Relaxed structures: P63/mmc Cr2AlC(0001) on I4/mcm Ta2B(001)

15 cells of Cr2AlC(0001) on 3 of Ta2B(001), with [11-20] along [1-10]; the film is strained by +0.1% and −3.7% in the plane and +0.9% along its normal. The learned potential PET-MAD placed the film on the substrate, for up to three pairs of terminations. DFT then relaxed up to 6 Å on each side of the interface, with the rest of the substrate held and the rest of the film rigid, and the same atoms of each slab alone.

The interface (30 Al, 30 B, 30 C, 60 Cr and 60 Ta atoms), relaxed in r2SCAN+rVV10:
210
Lattice="5.7682 5.7682 0 -11.5364 5.7682 0 0 0 38.4" pbc="T T F"
B -2.882 2.882 7.451
B -8.65 8.65 7.451
B -2.882 8.65 7.451
Ta -0.961 1.903 8.085
Ta -4.803 3.869 8.086
Ta 0.965 3.869 8.086
Ta -7.664 4.804 8.083
Ta -1.896 4.804 8.083
Ta 3.872 4.804 8.083
Ta -9.633 6.731 8.086
Ta -3.864 6.731 8.086
Ta 1.904 6.731 8.086
Ta -6.73 7.671 8.085
Ta -0.961 7.671 8.085
Ta -4.803 9.637 8.086
B -2.88 2.885 9.233
B -8.648 8.653 9.233
B -2.88 8.653 9.233
B -11.534 5.767 9.341
B -5.766 5.767 9.341
B 0.002 5.767 9.341
Ta -1.915 0.982 10.5
Ta 0.985 1.918 10.502
Ta -6.751 3.852 10.502
Ta -0.983 3.852 10.502
Ta -3.851 4.785 10.501
Ta 1.918 4.785 10.501
Ta -7.684 6.75 10.5
Ta -1.915 6.751 10.5
Ta -4.783 7.686 10.502
Ta 0.986 7.686 10.502
Ta -6.751 9.621 10.502
Ta -3.851 10.553 10.501
B -11.535 5.767 11.688
B -5.766 5.767 11.688
B 0.002 5.767 11.688
B -2.883 2.883 11.798
B -8.651 8.651 11.798
B -2.883 8.651 11.798
Ta -0.962 1.922 12.943
Ta -4.806 3.846 12.943
Ta 0.962 3.846 12.943
Ta -7.69 4.806 12.943
Ta -1.922 4.806 12.943
Ta 3.846 4.806 12.943
Ta -9.615 6.731 12.943
Ta -3.846 6.731 12.943
Ta 1.922 6.731 12.943
Ta -6.73 7.69 12.943
Ta -0.962 7.69 12.943
Ta -4.806 9.615 12.943
B -2.888 2.881 14.018
B 2.889 2.888 14.021
B -2.885 8.651 14.041
B -0.009 0.022 14.315
B 0.005 5.747 14.317
B -5.767 5.768 14.291
Ta -6.742 3.823 15.345
Ta -1.971 1.002 15.372
Ta 1.007 1.973 15.372
Ta -1.01 3.796 15.38
Ta -9.595 4.802 15.353
Ta -3.818 4.758 15.364
Ta 1.968 4.767 15.372
Ta -1.946 6.733 15.354
Ta -7.717 6.776 15.363
Ta -4.796 7.71 15.35
Ta 0.988 7.71 15.36
Ta -6.756 9.596 15.359
B 0.019 0.038 16.399
B -0.025 5.734 16.398
B -5.771 5.763 16.446
B -2.894 8.654 16.549
B -2.928 2.863 16.78
B -8.599 8.671 16.774
Ta -4.919 3.877 17.804
Ta 0.984 3.903 17.843
Ta -7.673 4.841 17.816
Ta -1.842 4.799 17.843
Ta 3.966 4.858 17.816
Ta -9.677 6.739 17.82
Ta -3.88 6.675 17.833
Ta 1.775 6.698 17.815
Ta -0.998 7.568 17.813
Ta -6.62 7.651 17.804
Ta -4.798 9.755 17.816
Ta -0.955 1.852 17.854
B -2.905 8.649 18.21
B -2.904 2.88 18.61
B -8.599 8.654 18.6
Cr -0.533 0.484 20.12
Cr 1.349 2.47 20.122
Cr -1.346 3.279 20.126
Cr 0.555 5.24 20.109
Cr -2.881 8.627 20.108
Cr -3.896 4.051 20.156
Cr 3.196 4.335 20.191
Cr -6.644 4.788 20.182
Cr -9.413 5.512 20.169
Cr -2.106 6.004 20.184
Cr -4.863 6.714 20.203
Cr 2.596 7.158 20.161
Cr -7.616 7.484 20.173
Cr -0.095 7.911 20.175
Cr -5.675 9.374 20.18
C -1.654 1.699 21.248
C 0.212 3.663 21.209
C 2.116 5.57 21.218
C -7.874 5.897 21.25
C -0.551 6.377 21.245
C -10.567 6.674 21.23
C -1.304 9.03 21.222
C -4.067 9.752 21.223
C -4.337 2.516 21.271
C 2.839 2.842 21.344
C -2.438 4.444 21.298
C -5.138 5.183 21.284
C -3.281 7.113 21.259
C -6.009 7.849 21.269
C -6.757 10.527 21.256
Cr -0.157 2.095 22.319
Cr -5.522 3.641 22.345
Cr 1.703 4.035 22.348
Cr -8.258 4.369 22.323
Cr -0.909 4.816 22.335
Cr 3.666 5.936 22.325
Cr 1.01 6.732 22.324
Cr -1.696 7.508 22.333
Cr -4.426 8.242 22.332
Cr -5.187 10.91 22.334
Cr -2.807 2.875 22.365
Cr -3.615 5.579 22.365
Cr -6.359 6.312 22.363
Cr -9.054 7.047 22.365
Cr -7.14 8.995 22.367
Al -0.539 0.54 24.432
Al 1.379 2.462 24.445
Al -1.284 3.24 24.445
Al -3.989 4.005 24.445
Al 3.295 4.393 24.444
Al -6.699 4.756 24.443
Al 0.621 5.171 24.448
Al -9.394 5.518 24.445
Al -2.067 5.932 24.446
Al -4.78 6.691 24.448
Al 2.55 7.082 24.441
Al -0.148 7.852 24.439
Al -2.858 8.606 24.439
Al -5.552 9.377 24.446
Al -7.477 7.448 24.45
Cr -0.171 2.091 26.536
Cr -2.863 2.861 26.536
Cr -5.555 3.63 26.536
Cr 1.752 4.014 26.536
Cr -8.247 4.399 26.536
Cr -0.94 4.783 26.536
Cr -3.632 5.552 26.536
Cr 3.674 5.937 26.536
Cr -6.324 6.322 26.536
Cr 0.983 6.706 26.536
Cr -9.016 7.091 26.536
Cr -1.709 7.475 26.536
Cr -4.401 8.244 26.536
Cr -7.093 9.013 26.536
Cr -5.17 10.936 26.536
C -1.717 1.715 27.635
C -4.409 2.484 27.635
C 0.205 3.638 27.635
C -2.486 4.407 27.635
C -5.178 5.176 27.635
C 2.128 5.56 27.635
C -7.87 5.945 27.635
C -0.564 6.33 27.635
C -10.562 6.714 27.635
C -3.255 7.099 27.635
C -5.947 7.868 27.635
C -8.639 8.637 27.635
C -1.333 9.021 27.635
C -4.025 9.79 27.635
C -6.716 10.56 27.635
Cr -0.57 0.568 28.712
Cr 1.352 2.49 28.712
Cr -1.339 3.259 28.712
Cr -4.031 4.028 28.712
Cr 3.275 4.413 28.712
Cr -6.723 4.798 28.712
Cr 0.583 5.182 28.712
Cr -9.415 5.567 28.712
Cr -2.108 5.951 28.712
Cr -4.8 6.72 28.712
Cr 2.506 7.105 28.712
Cr -7.492 7.489 28.712
Cr -0.186 7.874 28.712
Cr -2.878 8.643 28.712
Cr -5.569 9.412 28.712
Al -0.187 2.114 30.893
Al -2.879 2.883 30.893
Al -5.571 3.652 30.893
Al 1.736 4.037 30.893
Al -8.263 4.421 30.893
Al -0.956 4.806 30.893
Al -3.648 5.575 30.893
Al 3.658 5.96 30.893
Al -6.34 6.344 30.893
Al 0.967 6.729 30.893
Al -9.032 7.113 30.893
Al -1.725 7.498 30.893
Al -4.417 8.267 30.893
Al -7.109 9.036 30.893
Al -5.186 10.959 30.893

The strained slab of P63/mmc Cr2AlC(0001) alone (30 Al, 30 C and 60 Cr atoms), relaxed in r2SCAN+rVV10:
120
Lattice="5.7682 5.7682 0 -11.5364 5.7682 0 0 0 24" pbc="T T F"
Cr -0.567 0.555 6.683
Cr 1.355 2.478 6.684
Cr -1.336 3.247 6.683
Cr -4.028 4.016 6.683
Cr 3.278 4.401 6.683
Cr -6.72 4.785 6.684
Cr 0.586 5.17 6.684
Cr -9.412 5.554 6.683
Cr -2.105 5.939 6.684
Cr -4.797 6.708 6.684
Cr 2.509 7.093 6.683
Cr -7.489 7.477 6.684
Cr -0.183 7.862 6.683
Cr -2.874 8.631 6.684
Cr -5.566 9.4 6.683
C -1.713 1.701 7.715
C -4.405 2.471 7.715
C 0.21 3.624 7.715
C -2.482 4.393 7.715
C -5.174 5.162 7.715
C 2.132 5.547 7.715
C -7.866 5.931 7.715
C -0.559 6.316 7.715
C -10.558 6.701 7.715
C -3.251 7.085 7.715
C -5.943 7.854 7.715
C -8.635 8.623 7.715
C -1.328 9.008 7.715
C -4.02 9.777 7.715
C -6.712 10.546 7.715
Cr -0.173 2.083 8.822
Cr -2.865 2.852 8.822
Cr -5.557 3.621 8.822
Cr 1.75 4.005 8.822
Cr -8.249 4.39 8.822
Cr -0.942 4.774 8.822
Cr -3.634 5.543 8.822
Cr 3.672 5.928 8.822
Cr -6.326 6.313 8.822
Cr 0.981 6.697 8.822
Cr -9.018 7.082 8.822
Cr -1.711 7.466 8.822
Cr -4.403 8.235 8.822
Cr -7.095 9.004 8.822
Cr -5.172 10.927 8.822
Al -0.539 0.531 10.918
Al 1.384 2.454 10.918
Al -1.308 3.223 10.918
Al -4 3.992 10.918
Al 3.307 4.377 10.918
Al -6.692 4.761 10.918
Al 0.615 5.146 10.918
Al -9.383 5.53 10.918
Al -2.077 5.915 10.918
Al -4.769 6.684 10.918
Al 2.538 7.068 10.918
Al -7.461 7.453 10.918
Al -0.154 7.838 10.918
Al -2.846 8.607 10.918
Al -5.538 9.376 10.918
Cr -0.171 2.083 13.009
Cr -2.863 2.852 13.009
Cr -5.555 3.621 13.009
Cr 1.752 4.005 13.009
Cr -8.247 4.39 13.009
Cr -0.94 4.774 13.009
Cr -3.632 5.543 13.009
Cr 3.674 5.928 13.009
Cr -6.324 6.313 13.009
Cr 0.983 6.697 13.009
Cr -9.016 7.082 13.009
Cr -1.709 7.466 13.009
Cr -4.401 8.235 13.009
Cr -7.093 9.004 13.009
Cr -5.17 10.927 13.009
C -1.717 1.706 14.108
C -4.409 2.475 14.108
C 0.205 3.629 14.108
C -2.486 4.398 14.108
C -5.178 5.167 14.108
C 2.128 5.551 14.108
C -7.87 5.936 14.108
C -0.564 6.321 14.108
C -10.562 6.705 14.108
C -3.256 7.09 14.108
C -5.947 7.859 14.108
C -8.639 8.628 14.108
C -1.333 9.012 14.108
C -4.025 9.781 14.108
C -6.716 10.551 14.108
Cr -0.57 0.559 15.185
Cr 1.352 2.481 15.185
Cr -1.339 3.25 15.185
Cr -4.031 4.019 15.185
Cr 3.275 4.404 15.185
Cr -6.723 4.788 15.185
Cr 0.583 5.173 15.185
Cr -9.415 5.558 15.185
Cr -2.108 5.942 15.185
Cr -4.8 6.711 15.185
Cr 2.506 7.096 15.185
Cr -7.492 7.48 15.185
Cr -0.186 7.865 15.185
Cr -2.878 8.634 15.185
Cr -5.569 9.403 15.185
Al -0.187 2.105 17.366
Al -2.879 2.874 17.366
Al -5.571 3.643 17.366
Al 1.736 4.028 17.366
Al -8.263 4.412 17.366
Al -0.956 4.797 17.366
Al -3.648 5.566 17.366
Al 3.658 5.951 17.366
Al -6.34 6.335 17.366
Al 0.967 6.72 17.366
Al -9.032 7.104 17.366
Al -1.725 7.489 17.366
Al -4.417 8.258 17.366
Al -7.109 9.027 17.366
Al -5.186 10.95 17.366

The interface (30 Al, 30 B, 30 C, 60 Cr and 60 Ta atoms), relaxed in r2SCAN+rVV10:
210
Lattice="5.7682 5.7682 0 -11.5364 5.7682 0 0 0 36" pbc="T T F"
Ta 0.962 1.921 6.568
Ta -6.727 3.846 6.571
Ta -0.959 3.846 6.571
Ta -9.613 4.812 6.568
Ta -3.845 4.812 6.568
Ta 1.923 4.812 6.568
Ta -7.689 6.726 6.569
Ta -1.921 6.726 6.569
Ta 3.847 6.726 6.569
Ta -4.806 7.689 6.568
Ta 0.962 7.689 6.568
Ta -6.727 9.614 6.571
B -2.883 2.882 7.706
B -11.533 5.767 7.709
B -5.765 5.767 7.709
B 0.003 5.767 7.709
B -8.651 8.65 7.706
B -2.883 8.65 7.706
Ta -0.982 1.903 8.944
Ta -4.785 3.865 8.943
Ta 0.983 3.865 8.943
Ta -7.67 4.787 8.944
Ta -1.902 4.787 8.944
Ta 3.867 4.787 8.944
Ta -9.634 6.75 8.943
Ta -3.865 6.75 8.943
Ta 1.903 6.75 8.943
Ta -6.75 7.672 8.944
Ta -0.982 7.672 8.944
Ta -4.785 9.633 8.943
B -2.883 2.883 10.178
B -5.767 5.767 10.177
B 0.001 5.767 10.177
B -8.651 8.651 10.178
B -2.883 8.651 10.178
B -5.767 11.535 10.177
Ta -1.922 0.962 11.381
Ta 0.962 1.922 11.381
Ta -6.73 3.846 11.381
Ta -0.962 3.846 11.381
Ta -3.846 4.806 11.381
Ta 1.922 4.806 11.381
Ta -7.69 6.731 11.381
Ta -1.922 6.731 11.381
Ta -4.806 7.69 11.381
Ta 0.962 7.69 11.381
Ta -6.731 9.615 11.381
Ta -3.846 10.574 11.381
B -5.765 5.767 12.519
B -2.872 2.883 12.555
B 2.872 2.888 12.553
B 0.019 5.761 12.551
B 5.747 5.776 12.555
B -2.882 8.652 12.655
Ta -4.771 3.857 13.811
Ta -7.657 4.842 13.782
Ta -1.89 4.802 13.816
Ta 3.831 4.798 13.832
Ta -9.651 6.745 13.819
Ta -3.878 6.699 13.788
Ta 1.939 6.745 13.835
Ta -6.762 7.681 13.802
Ta -0.914 7.672 13.791
Ta -4.851 9.631 13.782
Ta -0.968 1.914 13.854
Ta 0.965 3.86 13.852
B -2.878 8.655 14.868
B -5.759 5.771 15.134
B -5.782 11.479 15.141
B -2.819 2.898 15.186
B 2.816 2.865 15.184
B 0.024 5.832 15.157
Ta -6.706 3.837 16.245
Ta -7.728 6.685 16.215
Ta -1.917 6.796 16.184
Ta -4.819 7.717 16.239
Ta -6.787 9.576 16.246
Ta -3.836 10.514 16.153
Ta 0.931 1.84 16.328
Ta -0.96 3.947 16.299
Ta -3.814 4.853 16.256
Ta 1.027 7.731 16.263
Ta -1.863 0.949 16.37
Ta 1.877 4.799 16.354
B -2.877 8.659 16.604
B -5.78 5.797 17.005
B -2.845 2.883 17.142
B 2.856 2.855 17.122
B -0.088 5.929 17.082
B -5.631 11.351 17.1
Cr -2.834 8.601 18.526
Cr -9.494 5.697 18.575
Cr -2.008 5.804 18.585
Cr -7.476 7.595 18.643
Cr -0.201 7.759 18.613
Cr -5.522 9.528 18.568
Cr 1.453 2.571 18.738
Cr -1.361 3.124 18.696
Cr -4.004 3.873 18.661
Cr 3.284 4.39 18.671
Cr -6.673 4.846 18.664
Cr -4.772 6.63 18.658
Cr 2.529 7.111 18.674
Cr -0.541 0.598 18.799
Cr 0.594 5.115 18.788
C -3.97 9.82 19.633
C -7.855 5.984 19.678
C -3.201 7.036 19.655
C -5.887 7.894 19.674
C -1.32 8.999 19.68
C -4.438 2.414 19.787
C 0.218 3.601 19.832
C -2.481 4.332 19.759
C -5.154 5.12 19.768
C 2.149 5.538 19.795
C -0.567 6.277 19.814
C -10.525 6.76 19.821
C -6.68 10.563 19.78
C -1.738 1.681 19.874
C -8.572 8.659 19.871
Cr -8.239 4.411 20.749
Cr -5.585 3.588 20.822
Cr -3.602 5.524 20.806
Cr -6.296 6.345 20.805
Cr -1.725 7.454 20.803
Cr -4.348 8.251 20.751
Cr -5.108 10.921 20.844
Cr -0.151 2.084 20.915
Cr -2.891 2.826 20.901
Cr 1.784 4.016 20.927
Cr -0.959 4.734 20.88
Cr 3.683 5.907 20.896
Cr 0.977 6.674 20.881
Cr -8.957 7.091 20.861
Cr -6.997 9.016 20.859
Al -4.003 3.994 22.949
Al -6.678 4.769 22.924
Al -9.338 5.518 22.94
Al -2.074 5.912 22.946
Al -4.739 6.69 22.917
Al -0.152 7.834 22.949
Al -2.82 8.615 22.919
Al -5.482 9.362 22.939
Al -0.508 0.507 22.965
Al 1.415 2.437 22.973
Al -1.306 3.208 22.974
Al 3.344 4.358 22.972
Al 0.618 5.131 22.972
Al 2.543 7.047 22.972
Al -7.416 7.448 22.951
Cr -0.148 2.076 25.044
Cr -2.84 2.845 25.044
Cr -5.532 3.614 25.044
Cr 1.774 3.999 25.044
Cr -8.224 4.383 25.044
Cr -0.917 4.768 25.044
Cr -3.609 5.537 25.044
Cr 3.697 5.921 25.044
Cr -6.301 6.306 25.044
Cr 1.005 6.69 25.044
Cr -8.993 7.075 25.044
Cr -1.686 7.459 25.044
Cr -4.378 8.229 25.044
Cr -7.07 8.998 25.044
Cr -5.147 10.92 25.044
C -1.695 1.699 26.143
C -4.386 2.468 26.143
C 0.228 3.622 26.143
C -2.464 4.391 26.143
C -5.155 5.16 26.143
C 2.151 5.545 26.143
C -7.847 5.929 26.143
C -0.541 6.314 26.143
C -10.539 6.698 26.143
C -3.233 7.083 26.143
C -5.925 7.852 26.143
C -8.616 8.621 26.143
C -1.31 9.006 26.143
C -4.002 9.775 26.143
C -6.694 10.544 26.143
Cr -0.548 0.552 27.22
Cr 1.375 2.475 27.22
Cr -1.317 3.244 27.22
Cr -4.008 4.013 27.22
Cr 3.298 4.397 27.22
Cr -6.7 4.782 27.22
Cr 0.606 5.166 27.22
Cr -9.392 5.551 27.22
Cr -2.086 5.935 27.22
Cr -4.778 6.705 27.22
Cr 2.529 7.089 27.22
Cr -7.469 7.474 27.22
Cr -0.163 7.858 27.22
Cr -2.855 8.627 27.22
Cr -5.547 9.396 27.22
Al -0.164 2.098 29.401
Al -2.856 2.868 29.401
Al -5.548 3.637 29.401
Al 1.758 4.021 29.401
Al -8.24 4.406 29.401
Al -0.933 4.79 29.401
Al -3.625 5.559 29.401
Al 3.681 5.944 29.401
Al -6.317 6.328 29.401
Al 0.989 6.713 29.401
Al -9.009 7.098 29.401
Al -1.703 7.482 29.401
Al -4.394 8.251 29.401
Al -7.086 9.02 29.401
Al -5.163 10.943 29.401

The interface (30 Al, 30 B, 30 C, 60 Cr and 60 Ta atoms), relaxed in r2SCAN+rVV10:
210
Lattice="5.7682 5.7682 0 -11.5364 5.7682 0 0 0 38.4" pbc="T T F"
B 0.002 0.001 7.484
B -2.88 2.881 7.481
B -5.766 5.77 7.484
B 0.002 5.77 7.484
B -8.648 8.65 7.481
B -2.88 8.65 7.481
Ta -0.976 1.908 8.118
Ta -4.784 3.866 8.115
Ta 0.984 3.866 8.115
Ta -7.67 4.789 8.115
Ta -1.902 4.789 8.115
Ta 3.866 4.789 8.115
Ta -9.629 6.747 8.119
Ta -3.86 6.747 8.119
Ta 1.908 6.747 8.119
Ta -6.745 7.676 8.118
Ta -0.976 7.676 8.118
Ta -4.784 9.634 8.115
B -2.881 2.885 9.312
B -11.535 5.767 9.313
B -5.766 5.767 9.313
B 0.002 5.767 9.313
B -8.649 8.653 9.312
B -2.881 8.653 9.312
Ta -1.913 0.969 10.558
Ta 0.97 1.915 10.558
Ta -6.738 3.854 10.558
Ta -0.97 3.854 10.558
Ta -3.853 4.799 10.557
Ta 1.915 4.799 10.557
Ta -7.681 6.737 10.558
Ta -1.913 6.737 10.558
Ta -4.798 7.684 10.558
Ta 0.97 7.684 10.558
Ta -6.738 9.623 10.558
Ta -3.853 10.568 10.557
B -2.883 2.883 11.808
B -11.535 5.767 11.809
B -5.766 5.767 11.809
B 0.002 5.767 11.809
B -8.651 8.651 11.808
B -2.883 8.651 11.808
Ta -0.962 1.921 12.982
Ta -4.815 3.847 12.983
Ta 0.951 3.84 12.986
Ta -7.689 4.819 12.979
Ta -1.926 4.806 12.988
Ta 3.839 4.805 12.984
Ta -9.613 6.727 12.983
Ta -3.837 6.727 12.978
Ta 1.92 6.72 12.988
Ta -6.722 7.695 12.987
Ta -0.952 7.692 12.985
Ta -4.809 9.61 12.978
B -2.893 2.871 14.188
B 2.877 2.881 14.198
B -5.762 5.782 14.225
B -0.007 5.759 14.232
B 5.757 5.76 14.183
B -2.874 8.665 14.179
Ta 0.94 1.907 15.402
Ta -0.978 3.818 15.407
Ta -6.721 3.857 15.395
Ta -9.618 4.816 15.408
Ta -3.838 4.797 15.414
Ta 1.914 4.795 15.402
Ta -7.708 6.736 15.394
Ta -1.932 6.728 15.398
Ta 3.831 6.713 15.41
Ta -4.786 7.716 15.388
Ta 0.95 7.686 15.414
Ta -6.739 9.605 15.415
B -2.904 2.854 16.625
B 2.842 2.875 16.618
B -0.018 5.729 16.587
B -5.755 5.828 16.57
B 5.741 5.759 16.631
B -2.829 8.675 16.608
Ta -1.06 1.837 17.827
Ta 0.917 3.821 17.825
Ta -7.559 4.731 17.83
Ta -1.984 4.812 17.827
Ta -9.625 6.739 17.841
Ta -3.939 6.877 17.827
Ta -0.889 7.632 17.835
Ta -6.76 7.756 17.833
Ta -4.766 3.99 17.861
Ta 3.854 4.752 17.864
Ta 1.871 6.708 17.854
Ta -4.647 9.693 17.875
Cr -2.967 3.278 20.05
Cr -0.226 2.616 20.064
Cr 1.724 4.572 20.138
Cr -0.974 5.296 20.098
Cr -11.101 5.66 20.065
Cr -3.729 5.927 20.135
Cr 3.571 6.403 20.131
Cr -6.462 6.706 20.143
Cr 0.837 7.26 20.139
Cr -9.077 7.626 20.138
Cr -1.911 7.937 20.146
Cr -5.757 4.035 20.156
Cr -8.458 4.903 20.15
Cr -4.578 8.642 20.159
Cr -7.142 9.454 20.153
C -1.412 3.729 21.14
C -0.657 1.059 21.184
C -3.348 1.796 21.217
C 1.302 2.991 21.196
C -4.147 4.414 21.202
C 0.529 5.672 21.219
C -9.553 6.071 21.199
C -2.202 6.371 21.198
C -4.916 7.089 21.225
C -7.551 7.91 21.247
C -3.04 9.099 21.218
C -5.659 9.863 21.232
C 3.234 4.873 21.256
C -6.875 5.208 21.253
C -0.348 8.321 21.27
Cr 0.871 1.434 22.282
Cr -1.796 2.203 22.271
Cr -4.511 2.923 22.323
Cr 2.819 3.341 22.324
Cr -7.28 3.692 22.329
Cr 0.123 4.12 22.28
Cr -2.566 4.821 22.27
Cr 4.752 5.275 22.314
Cr -5.289 5.571 22.309
Cr 2.046 6.042 22.325
Cr -8.001 6.392 22.327
Cr -0.679 6.774 22.318
Cr -3.381 7.511 22.312
Cr -6.037 8.295 22.331
Cr -4.157 10.258 22.313
Al -0.262 2.55 24.398
Al -2.955 3.298 24.403
Al -5.662 4.058 24.412
Al 1.664 4.466 24.405
Al -8.355 4.845 24.42
Al -1.037 5.215 24.403
Al -11.026 5.63 24.411
Al -3.729 5.971 24.397
Al 3.594 6.395 24.408
Al -6.418 6.755 24.408
Al 0.887 7.144 24.415
Al -9.109 7.547 24.409
Al -1.817 7.901 24.415
Al -4.492 8.685 24.411
Al -7.172 9.466 24.411
Cr 0.873 1.395 26.5
Cr -1.819 2.164 26.5
Cr -4.511 2.933 26.5
Cr 2.796 3.318 26.5
Cr -7.202 3.702 26.5
Cr 0.104 4.087 26.5
Cr -2.588 4.856 26.5
Cr 4.719 5.24 26.5
Cr -5.28 5.625 26.5
Cr 2.027 6.01 26.5
Cr -7.971 6.394 26.5
Cr -0.665 6.779 26.5
Cr -3.357 7.548 26.5
Cr -6.049 8.317 26.5
Cr -4.126 10.239 26.5
C -0.673 1.018 27.599
C -3.365 1.787 27.599
C 1.25 2.941 27.599
C -1.442 3.71 27.599
C -4.134 4.479 27.599
C 3.172 4.864 27.599
C -6.826 5.248 27.599
C 0.481 5.633 27.599
C -9.518 6.018 27.599
C -2.211 6.402 27.599
C -4.903 7.171 27.599
C -7.595 7.94 27.599
C -0.289 8.325 27.599
C -2.98 9.094 27.599
C -5.672 9.863 27.599
Cr -0.295 2.563 28.677
Cr -2.987 3.332 28.677
Cr -5.679 4.101 28.677
Cr 1.628 4.486 28.677
Cr -8.371 4.87 28.677
Cr -1.064 5.255 28.677
Cr -11.062 5.639 28.677
Cr -3.756 6.024 28.677
Cr 3.55 6.408 28.677
Cr -6.448 6.793 28.677
Cr 0.859 7.177 28.677
Cr -9.14 7.562 28.677
Cr -1.833 7.946 28.677
Cr -4.525 8.716 28.677
Cr -7.217 9.485 28.677
Al 0.857 1.418 30.858
Al -1.835 2.187 30.858
Al -4.527 2.956 30.858
Al 2.78 3.34 30.858
Al -7.218 3.725 30.858
Al 0.088 4.109 30.858
Al -2.604 4.879 30.858
Al 4.703 5.263 30.858
Al -5.296 5.648 30.858
Al 2.011 6.032 30.858
Al -7.987 6.417 30.858
Al -0.681 6.801 30.858
Al -3.373 7.57 30.858
Al -6.065 8.339 30.858
Al -4.142 10.262 30.858
